Relaxed structures from a DFT study of the asymmetric 33.6° grain boundary (-2 -13 5)/(-3 -3 2) (Σ33) in bcc W

They can include metastable forms and reference structures, such as a clean host or a free molecule. Learned potentials proposed many of the starting structures, and made any amorphous part.

A form of the boundary (W288), relaxed in r2SCAN:
288
Lattice="10.5103 0 0.0089 0 13.4449 0.0035 -0.3422 -4.8805 33.0416" pbc="T T T"
W 2.867 2.608 0.117
W 8.122 2.612 0.105
W 3.348 7.841 0.34
W 8.603 7.843 0.33
W 3.82 13.07 0.565
W 9.078 13.073 0.562
W 4.296 4.847 0.789
W 9.554 4.856 0.786
W 4.777 10.09 1.023
W 10.032 10.091 1.021
W 0 1.861 1.234
W 5.25 1.862 1.242
W 0.475 7.095 1.458
W 5.731 7.092 1.461
W 0.96 12.325 1.703
W 6.214 12.331 1.697
W 1.431 4.102 1.91
W 6.68 4.1 1.904
W 1.908 9.34 2.135
W 7.16 9.346 2.121
W 2.391 1.115 2.378
W 7.639 1.113 2.365
W 2.861 6.339 2.589
W 8.116 6.346 2.585
W 3.349 11.576 2.828
W 8.597 11.596 2.823
W 9.08 3.368 3.02
W 3.811 3.351 3.051
W 9.55 8.591 3.241
W 4.295 8.589 3.257
W 4.778 0.367 3.493
W 10.036 0.364 3.486
W -0.017 5.592 3.714
W 5.232 5.578 3.688
W 5.734 10.843 3.957
W 0.481 10.852 3.956
W 0.964 2.628 4.161
W 6.197 2.643 4.157
W 1.431 7.841 4.349
W 6.68 7.858 4.353
W 1.934 -0.388 4.636
W 7.183 -0.366 4.682
W 2.378 4.818 4.84
W 7.649 4.812 4.816
W 2.866 10.062 5.049
W 8.105 10.15 5.01
W 8.594 1.93 5.187
W 3.347 1.886 5.338
W 3.79 7.135 5.485
W 9.019 7.163 5.522
W 4.357 12.309 5.734
W 9.493 12.341 5.831
W 4.762 4.042 6.037
W 10.048 4.035 6.022
W 0.065 9.278 6.108
W 5.436 9.279 6.224
W 0.547 1.187 6.331
W 5.74 1.198 6.33
W 6.112 6.292 6.446
W 0.892 6.373 6.517
W 1.296 11.68 6.917
W 1.886 3.312 7.36
W 2.274 8.428 7.414
W 8.442 0.869 7.483
W 3.119 0.284 7.57
W 3.321 5.626 7.61
W 8.613 5.553 7.573
W 8.508 10.003 7.566
W 3.555 10.714 7.736
W 7.189 3.255 7.795
W 7.015 12.132 7.912
W 7.292 7.766 8.211
W 0.499 0.867 8.841
W 0.556 5.34 8.832
W 5.789 5.385 8.839
W 0.592 9.962 8.844
W 5.736 0.931 8.886
W 5.828 9.931 8.913
W 4.322 3.141 9.231
W 9.617 3.135 9.3
W 4.394 7.693 9.274
W 9.749 7.679 9.339
W 9.597 -1.334 9.371
W 4.438 -1.246 9.615
W 8.161 0.933 10.1
W 2.918 0.975 10.14
W 8.197 5.407 10.142
W 2.937 5.384 10.154
W 2.97 9.875 10.186
W 8.217 9.909 10.178
W 1.528 -1.306 10.732
W 1.479 3.142 10.726
W 6.749 3.166 10.725
W 1.535 7.637 10.73
W 6.8 -1.3 10.824
W 6.78 7.648 10.82
W 0.063 0.919 11.447
W 5.325 0.961 11.5
W 0.073 5.402 11.46
W 5.322 5.4 11.454
W 0.095 9.9 11.483
W 5.346 9.888 11.523
W 9.167 -1.302 12.119
W 3.892 3.172 12.098
W 9.146 3.16 12.087
W 3.907 7.641 12.109
W 9.176 7.649 12.11
W 3.895 -1.296 12.191
W 2.455 0.941 12.813
W 7.722 0.942 12.81
W 2.463 5.397 12.798
W 7.723 5.398 12.804
W 2.473 9.886 12.826
W 7.737 9.887 12.836
W 1.037 -1.305 13.469
W 6.302 -1.305 13.499
W 1.026 3.169 13.462
W 6.29 3.176 13.466
W 1.046 7.641 13.461
W 6.296 7.638 13.486
W 10.111 5.404 14.146
W 4.854 0.941 14.171
W 10.107 0.933 14.152
W 4.855 5.404 14.155
W 4.86 9.887 14.175
W 10.12 9.889 14.155
W 3.424 -1.309 14.839
W 8.689 -1.311 14.837
W 3.423 3.17 14.823
W 8.68 3.17 14.825
W 3.426 7.64 14.823
W 8.689 7.642 14.831
W 1.984 0.933 15.509
W 7.246 0.935 15.508
W 1.987 5.406 15.506
W 7.25 5.403 15.507
W 1.989 9.885 15.511
W 7.252 9.886 15.511
W 0.559 -1.312 16.183
W 5.817 -1.31 16.189
W 0.559 3.169 16.179
W 5.816 3.171 16.183
W 0.561 7.642 16.181
W 5.82 7.641 16.182
W 4.377 0.932 16.861
W 9.635 0.931 16.863
W 4.38 5.402 16.86
W 9.637 5.404 16.864
W 4.379 9.883 16.854
W 9.637 9.885 16.86
W 2.944 -1.313 17.532
W 8.207 -1.312 17.532
W 2.946 3.17 17.536
W 8.209 3.167 17.537
W 2.95 7.638 17.535
W 8.212 7.64 17.534
W 1.507 0.931 18.213
W 6.77 0.933 18.22
W 1.516 5.403 18.218
W 6.773 5.403 18.221
W 1.507 9.884 18.207
W 6.772 9.882 18.204
W 0.076 -1.316 18.889
W 5.336 -1.314 18.868
W 0.085 3.169 18.897
W 5.341 3.169 18.888
W 0.089 7.64 18.891
W 5.342 7.632 18.872
W 3.894 9.878 19.544
W 3.9 0.935 19.557
W 9.15 0.932 19.582
W 3.906 5.398 19.577
W 9.17 5.404 19.582
W 9.159 9.878 19.574
W 2.459 -1.314 20.207
W 7.723 -1.312 20.217
W 2.473 3.175 20.239
W 7.733 3.176 20.245
W 2.474 7.631 20.233
W 7.741 7.632 20.23
W 1.02 0.924 20.933
W 6.289 0.932 20.934
W 6.304 5.401 20.945
W 1.029 9.875 20.924
W 6.301 9.869 20.852
W 1.05 5.413 20.956
W 4.85 -1.314 21.52
W 4.872 7.612 21.543
W 10.101 -1.327 21.56
W 4.874 3.173 21.589
W 10.123 3.171 21.584
W 10.133 7.654 21.596
W 3.416 0.925 22.223
W 3.396 9.873 22.219
W 8.661 0.936 22.314
W 3.447 5.407 22.318
W 8.717 5.431 22.317
W 8.668 9.879 22.311
W 1.979 -1.336 22.865
W 7.226 -1.302 22.858
W 1.999 3.166 22.901
W 7.259 3.189 22.889
W 2.035 7.64 22.943
W 7.278 7.598 22.903
W 5.758 9.819 23.428
W 0.447 0.894 23.704
W 0.579 5.438 23.743
W 0.599 9.907 23.672
W 5.802 0.88 23.769
W 5.874 5.432 23.812
W 4.368 -1.358 24.13
W 9.604 -1.389 24.199
W 4.407 3.188 24.204
W 9.64 3.233 24.211
W 4.46 7.642 24.157
W 9.697 7.706 24.202
W 2.904 0.807 24.833
W 3.181 -3.559 25.131
W 3.007 5.318 25.249
W 6.641 -2.141 25.307
W 6.875 2.947 25.433
W 1.688 -1.43 25.477
W 1.583 3.02 25.47
W 7.077 8.289 25.473
W 7.922 0.145 25.629
W 1.754 7.704 25.561
W 8.31 5.261 25.683
W 8.9 -3.107 26.126
W 9.304 2.2 26.526
W 4.084 2.282 26.598
W 4.456 7.375 26.713
W 9.649 7.386 26.713
W 4.76 -0.705 26.819
W 10.131 -0.705 26.936
W 0.148 4.538 27.021
W 5.434 4.531 27.007
W 0.703 -3.768 27.213
W 5.839 -3.736 27.31
W 1.177 1.41 27.521
W 6.406 1.438 27.558
W 6.849 6.687 27.705
W 1.602 6.643 27.856
W 2.091 -1.577 28.033
W 7.33 -1.489 27.994
W 2.547 3.761 28.228
W 7.818 3.755 28.203
W 3.013 8.939 28.361
W 8.262 8.961 28.408
W 3.516 0.715 28.69
W 8.765 0.732 28.694
W 3.999 5.93 28.886
W 9.232 5.945 28.882
W 4.462 -2.27 29.086
W 9.715 -2.279 29.087
W -0.297 2.981 29.32
W 4.964 2.995 29.355
W 5.418 8.206 29.55
W 0.16 8.209 29.558
W 0.646 -0.018 29.802
W 5.901 -0.016 29.786
W 1.116 5.205 30.023
W 6.385 5.222 29.992
W 1.599 -3.023 30.22
W 6.847 -3.003 30.216
W 2.08 2.227 30.458
W 7.335 2.234 30.454
W 2.557 7.46 30.678
W 7.805 7.458 30.665
W 3.036 -0.773 30.922
W 8.288 -0.767 30.908
W 3.516 4.473 31.139
W 8.765 4.471 31.133
W 3.982 -3.758 31.346
W 9.236 -3.752 31.341
W 4.465 1.481 31.583
W 9.721 1.478 31.585
W -0.315 6.712 31.801
W 4.946 6.711 31.801
W 0.164 -1.518 32.022
W 5.419 -1.517 32.02
W 0.642 3.717 32.257
W 5.9 3.726 32.254
W 1.118 -4.5 32.481
W 6.376 -4.497 32.479
W 1.593 0.73 32.713
W 6.848 0.732 32.703
W 2.074 5.961 32.938
W 7.329 5.965 32.926
